Relaxed structures: R-3m CsICl2(11-20) on R-3m Sb2Te3(0001)

2 cells of CsICl2(11-20) on 6 of Sb2Te3(0001), with [2-201] along [1-210]; the film is strained by +4.9% and +3.0% in the plane and −2.1% along its normal. The learned potential PET-MAD placed the film on the substrate, for up to three pairs of terminations. DFT then relaxed up to 6 Å on each side of the interface, with the rest of the substrate held and the rest of the film rigid, and the same atoms of each slab alone.

The interface (24 Cl, 12 Cs, 12 I, 36 Sb and 54 Te atoms), relaxed in r2SCAN+rVV10:
138
Lattice="-8.5641 0 0 2.141 -11.1251 0 0 0 60.48" pbc="T T F"
Te -4.277 -7.417 6.744
Te 0.005 -7.417 6.744
Te -6.418 -3.708 6.744
Te -2.136 -3.708 6.744
Te -8.559 0 6.744
Te -4.277 0 6.744
Sb -4.278 -9.886 8.436
Sb 0.004 -9.886 8.436
Sb -6.419 -6.177 8.436
Sb -2.137 -6.177 8.436
Sb -4.278 -2.469 8.436
Sb 0.004 -2.469 8.436
Te -6.421 -8.651 10.408
Te -2.139 -8.651 10.408
Te -4.28 -4.942 10.408
Te 0.002 -4.942 10.408
Te -6.421 -1.234 10.408
Te -2.139 -1.234 10.408
Sb -4.282 -7.417 12.375
Sb 0 -7.417 12.375
Sb -6.423 -3.708 12.375
Sb -2.141 -3.708 12.375
Sb -4.282 0 12.375
Sb 0 0 12.375
Te -4.282 -9.889 14.076
Te 0 -9.889 14.076
Te -6.423 -6.181 14.076
Te -2.141 -6.181 14.076
Te -4.282 -2.472 14.076
Te 0 -2.472 14.076
Te -6.423 -8.653 17.105
Te -2.141 -8.653 17.105
Te -4.282 -4.944 17.105
Te 0 -4.944 17.105
Te -6.423 -1.236 17.105
Te -2.141 -1.236 17.105
Sb -4.282 -7.417 18.806
Sb 0 -7.417 18.806
Sb -6.423 -3.708 18.806
Sb -2.141 -3.708 18.806
Sb -4.282 0 18.806
Sb 0 0 18.806
Te -4.282 -9.889 20.78
Te 0 -9.889 20.78
Te -6.423 -6.181 20.78
Te -2.141 -6.181 20.78
Te -4.282 -2.472 20.78
Te 0 -2.472 20.78
Sb -6.423 -8.653 22.754
Sb -2.141 -8.653 22.754
Sb -4.282 -4.944 22.754
Sb 0 -4.944 22.754
Sb -6.423 -1.236 22.754
Sb -2.141 -1.236 22.754
Te -4.282 -7.417 24.455
Te 0 -7.417 24.455
Te -6.423 -3.708 24.455
Te -2.141 -3.708 24.455
Te -4.282 0 24.455
Te 0 0 24.455
Te -4.282 -9.889 27.484
Te 0 -9.889 27.484
Te -6.423 -6.181 27.484
Te -2.141 -6.181 27.484
Te -4.282 -2.472 27.484
Te 0 -2.472 27.484
Sb -6.423 -8.653 29.185
Sb -2.141 -8.653 29.185
Sb -4.282 -4.944 29.185
Sb 0 -4.944 29.185
Sb -6.423 -1.236 29.185
Sb -2.141 -1.236 29.185
Te -6.422 -11.123 31.164
Te -2.151 -11.118 31.164
Te -4.278 -7.411 31.163
Te 0 -7.41 31.163
Te -6.419 -3.706 31.16
Te -2.154 -3.708 31.164
Sb -4.27 -9.898 33.125
Sb -0.011 -9.868 33.143
Sb -6.433 -6.167 33.147
Sb -4.279 -2.512 33.124
Sb -0.004 -2.439 33.125
Sb -2.16 -6.201 33.169
Te -2.14 -8.667 34.85
Te -6.439 -8.643 34.834
Te 0.007 -4.93 34.843
Te -6.446 -1.223 34.821
Te -2.132 -1.231 34.82
Te -4.286 -4.93 34.85
Cl -0.801 -10.288 38.2
Cl -4.623 -9.088 38.229
I -3.308 -6.881 38.231
Cl -1.978 -4.684 38.213
Cl -5.776 -3.457 38.173
I -4.354 -1.315 38.2
Cs 0.971 -6.889 38.367
Cs -0.057 -1.292 38.364
Cs -2.742 -9.685 41.232
Cs -3.85 -4.101 41.23
I 1.525 -9.668 41.338
Cl -5.756 -7.445 41.335
Cl -0.84 -6.323 41.331
I 0.451 -4.105 41.332
Cl -6.819 -1.887 41.339
Cl -1.898 -0.767 41.337
I -3.293 -6.891 44.347
I -4.363 -1.329 44.347
Cl -0.937 -10.222 44.354
Cl -4.578 -9.125 44.354
Cs 0.989 -6.894 44.352
Cl -2.008 -4.659 44.354
Cl -5.648 -3.562 44.354
Cs -0.081 -1.331 44.352
Cs -2.758 -9.675 47.406
I 1.525 -9.672 47.401
Cl -5.755 -7.44 47.408
Cl -0.831 -6.344 47.408
Cs -3.828 -4.112 47.406
I 0.454 -4.11 47.401
Cl -6.825 -1.878 47.408
Cl -1.901 -0.781 47.408
Cl -0.932 -10.227 50.448
I -3.296 -6.888 50.449
Cl -2.002 -4.665 50.448
I -4.367 -1.326 50.449
Cl -4.584 -9.107 50.452
Cl -5.655 -3.544 50.452
Cs 0.977 -6.891 50.551
Cs -0.093 -1.329 50.551
Cs -2.757 -9.668 53.38
Cs -3.828 -4.105 53.38
Cl -5.618 -7.509 53.644
Cl -6.689 -1.946 53.644
I 1.522 -9.655 53.688
Cl -0.964 -6.237 53.66
I 0.451 -4.093 53.688
Cl -2.035 -0.675 53.66

The strained slab of R-3m CsICl2(11-20) alone (24 Cl, 12 Cs and 12 I atoms), relaxed in r2SCAN+rVV10:
48
Lattice="-8.5641 0 0 2.141 -11.1251 0 0 0 28.8" pbc="T T F"
Cl -0.787 -10.266 6.634
Cl -4.691 -8.999 6.607
I -3.285 -6.854 6.596
Cl -1.859 -4.705 6.639
Cl -5.763 -3.431 6.595
I -4.356 -1.289 6.583
Cs 0.966 -6.935 6.897
Cs -0.09 -1.35 6.899
Cs -2.744 -9.69 9.735
Cs -3.819 -4.107 9.719
I 1.533 -9.684 9.835
Cl -5.747 -7.463 9.835
Cl -0.84 -6.333 9.833
I 0.463 -4.12 9.837
Cl -6.805 -1.902 9.832
Cl -1.899 -0.779 9.831
Cl -0.933 -10.235 12.883
Cl -4.574 -9.138 12.883
I -3.288 -6.905 12.876
Cs 0.993 -6.907 12.88
Cl -2.004 -4.673 12.883
Cl -5.644 -3.576 12.883
I -4.359 -1.342 12.876
Cs -0.077 -1.345 12.88
Cs -2.753 -9.688 15.934
I 1.529 -9.686 15.93
Cl -5.751 -7.454 15.937
Cl -0.827 -6.357 15.937
Cs -3.824 -4.126 15.934
I 0.458 -4.123 15.93
Cl -6.821 -1.891 15.937
Cl -1.897 -0.794 15.937
Cl -0.928 -10.241 18.977
Cl -4.58 -9.12 18.981
I -3.292 -6.901 18.978
Cl -1.998 -4.678 18.977
Cl -5.651 -3.558 18.981
I -4.362 -1.339 18.978
Cs 0.981 -6.905 19.08
Cs -0.089 -1.342 19.08
Cs -2.753 -9.681 21.909
Cs -3.824 -4.119 21.909
I 1.526 -9.668 22.217
Cl -5.614 -7.522 22.172
Cl -0.96 -6.251 22.189
I 0.456 -4.106 22.217
Cl -6.684 -1.96 22.172
Cl -2.03 -0.688 22.189
